Relaxed structures: P63/mmc Li3P(10-11) on Pm-3m BaSnO3(100)

2 cells of Li3P(10-11) on 4 of BaSnO3(100), with [1-210] along [010]; the film is strained by −1.5% and −2.3% in the plane and +0.9% along its normal. The learned potential PET-MAD placed the film on the substrate, for up to three pairs of terminations. DFT then relaxed up to 6 Å on each side of the interface, with the rest of the substrate held and the rest of the film rigid, and the same atoms of each slab alone.

The strained slab of P63/mmc Li3P(10-11) alone (84 Li and 28 P atoms), relaxed in r2SCAN+rVV10:
112
Lattice="4.1233 0 0 0 16.4931 0 0 0 38.4" pbc="T T F"
Li 1.009 6.113 6.817
Li 3.07 14.337 6.827
P 3.071 6.812 7.907
P 1.008 15.058 7.904
Li 3.07 0.017 8.198
Li 1.01 8.266 8.228
Li 3.069 4.665 9.045
Li 1.006 12.917 9.053
Li 1.008 6.242 9.565
Li 3.067 14.502 9.572
Li 3.069 7.924 10.047
Li 1.007 16.187 10.037
Li 3.067 2.432 10.322
Li 1.005 10.681 10.324
P 1.006 3.952 10.564
P 3.066 12.204 10.569
P 3.068 0.16 11.213
P 1.007 8.406 11.211
Li 3.067 4.579 11.706
Li 1.004 12.83 11.708
Li 1.005 1.758 11.769
Li 3.067 10.003 11.767
Li 1.006 6.161 12.295
Li 3.067 14.41 12.299
Li 3.067 7.8 12.826
Li 1.005 16.046 12.822
Li 3.067 1.187 13.399
Li 1.003 3.944 13.391
Li 1.005 9.434 13.399
Li 3.064 12.19 13.391
P 3.066 5.557 13.923
P 1.004 13.803 13.923
P 1.005 1.714 14.518
P 3.067 9.96 14.518
Li 3.066 3.329 15.047
Li 1.003 6.083 15.043
Li 1.004 11.576 15.047
Li 3.065 14.33 15.043
Li 3.066 7.711 15.6
Li 1.004 15.958 15.6
Li 3.066 1.133 16.158
Li 1.005 9.38 16.158
Li 1.005 2.759 16.716
Li 3.064 5.515 16.708
Li 3.067 11.005 16.716
Li 1.003 13.762 16.708
P 1.004 7.128 17.24
P 3.066 15.375 17.24
P 3.067 3.285 17.835
P 1.005 11.532 17.835
Li 1.004 4.901 18.364
Li 3.065 7.655 18.36
Li 3.066 13.147 18.364
Li 1.003 15.901 18.36
Li 3.066 1.036 18.917
Li 1.004 9.283 18.917
Li 1.005 2.705 19.475
Li 3.066 10.951 19.475
Li 3.067 4.33 20.033
Li 1.003 7.087 20.025
Li 1.005 12.577 20.033
Li 3.064 15.333 20.025
P 1.004 0.454 20.557
P 3.066 8.7 20.557
P 1.005 4.857 21.152
P 3.067 13.104 21.152
Li 3.065 0.98 21.677
Li 3.066 6.473 21.681
Li 1.003 9.226 21.677
Li 1.004 14.719 21.681
Li 1.004 2.608 22.234
Li 3.066 10.854 22.234
Li 3.066 4.276 22.792
Li 1.005 12.523 22.792
Li 1.003 0.412 23.342
Li 3.064 8.658 23.342
Li 1.005 5.902 23.35
Li 3.067 14.148 23.35
P 3.066 2.025 23.874
P 1.004 10.271 23.874
P 3.067 6.428 24.469
P 1.005 14.675 24.469
Li 1.003 2.551 24.994
Li 1.004 8.044 24.998
Li 3.065 10.798 24.994
Li 3.066 16.291 24.998
Li 3.066 4.183 25.535
Li 1.005 12.429 25.535
Li 1.004 5.839 26.083
Li 3.065 14.086 26.083
Li 3.064 1.996 26.61
Li 1.003 10.243 26.61
Li 3.067 7.446 26.683
Li 1.006 15.692 26.683
P 1.003 3.602 27.156
P 3.065 11.849 27.156
P 1.006 8.088 27.854
P 3.068 16.334 27.854
Li 1.003 1.343 28.07
Li 3.064 9.59 28.07
Li 3.064 4.095 28.28
Li 1.002 12.341 28.28
Li 1.006 5.763 28.84
Li 3.067 14.009 28.84
Li 3.066 7.315 29.362
Li 1.005 15.562 29.362
Li 0.998 3.643 30.037
Li 3.06 11.89 30.037
P 3.065 5.101 30.451
P 1.004 13.348 30.451
Li 1.004 5.738 31.578
Li 3.066 13.985 31.578
